Relaxed structures from a DFT study of gaseous GaO2; name: gallium dioxide

They can include metastable forms and fragments. An ion may have rearranged or come apart. Learned potentials proposed many of the starting structures.

The neutral form of GaO2 (1 Ga and 2 O atoms, doublet), relaxed in ωB97X-D3(BJ):
3
pbc="F F F"
Ga -0.035 0.012 0.021
O -1.384 0.447 0.846
O 1.42 -0.459 -0.867

The cation of GaO2 (1 Ga and 2 O atoms, charge +1, triplet), relaxed in ωB97X-D3(BJ):
3
pbc="F F F"
Ga 0 0 0
O -1.43 0.488 0.878
O 1.43 -0.488 -0.878

The anion of GaO2 (1 Ga and 2 O atoms, charge -1, singlet), relaxed in ωB97X-D3(BJ):
3
pbc="F F F"
Ga 0 0 0
O -1.387 0.446 0.842
O 1.387 -0.446 -0.841
